Relaxed crystal structures

SrCaZn (Pnma), relaxed in r2SCAN:
{"group": "Pnma", "cell": {"a": 8.366, "b": 4.907, "c": 9.99}, "sites": [["Sr", "4c", 0.0275, 0.25, 0.6728], ["Ca", "4c", 0.1432, 0.25, 0.0664], ["Zn", "4c", 0.266, 0.25, 0.3744]]}

CaHo2Zn3 (P4/mmm), relaxed in r2SCAN:
{"group": "P4/mmm", "cell": {"a": 3.55, "c": 10.78}, "sites": [["Ca", "1a", 0, 0, 0], ["Ho", "2g", 0, 0, 0.3381], ["Zn", "1d", 0.5, 0.5, 0.5], ["Zn", "2h", 0.5, 0.5, 0.1826]]}

Ca2HoZn3 (P4/mmm), relaxed in r2SCAN:
{"group": "P4/mmm", "cell": {"a": 3.6, "c": 10.851}, "sites": [["Ho", "1a", 0, 0, 0], ["Ca", "2g", 0, 0, 0.3293], ["Zn", "1d", 0.5, 0.5, 0.5], ["Zn", "2h", 0.5, 0.5, 0.1522]]}

Ca2Zn7Ga (P-4m2), relaxed in r2SCAN:
{"group": "P-4m2", "cell": {"a": 4.176, "c": 10.65}, "sites": [["Ca", "2g", 0, 0.5, 0.2497], ["Zn", "1a", 0, 0, 0], ["Zn", "1b", 0.5, 0.5, 0], ["Zn", "1c", 0.5, 0.5, 0.5], ["Zn", "2g", 0, 0.5, 0.6364], ["Zn", "2g", 0, 0.5, 0.8672], ["Ga", "1d", 0, 0, 0.5]]}

Ca2Zn7Ga (Amm2), relaxed in r2SCAN:
{"group": "Amm2", "cell": {"a": 5.857, "b": 6.244, "c": 10.158}, "sites": [["Ca", "2a", 0, 0, 0.27], ["Ca", "2b", 0.5, 0, 0.7345], ["Ga", "2a", 0, 0, 0.8451], ["Zn", "2a", 0, 0, 0.6017], ["Zn", "2b", 0.5, 0, 0.1594], ["Zn", "2b", 0.5, 0, 0.4035], ["Zn", "8f", 0.2508, 0.2111, 0.003]]}

CaLaZn10 (Pmmm), relaxed in r2SCAN:
{"group": "Pmmm", "cell": {"a": 4.194, "b": 5.361, "c": 9.32}, "sites": [["Ca", "1a", 0, 0, 0], ["La", "1g", 0, 0.5, 0.5], ["Zn", "1d", 0.5, 0, 0.5], ["Zn", "1f", 0.5, 0.5, 0], ["Zn", "2q", 0, 0, 0.3234], ["Zn", "2r", 0, 0.5, 0.1588], ["Zn", "4v", 0.5, 0.2518, 0.2509]]}

CaLaZn10 (P6/mmm), relaxed in r2SCAN:
{"group": "P6/mmm", "cell": {"a": 5.385, "c": 8.351}, "sites": [["Ca", "1a", 0, 0, 0], ["La", "1b", 0, 0, 0.5], ["Zn", "2c", "1/3", "2/3", 0], ["Zn", "2d", "1/3", "2/3", 0.5], ["Zn", "6i", 0.5, 0, 0.2475]]}
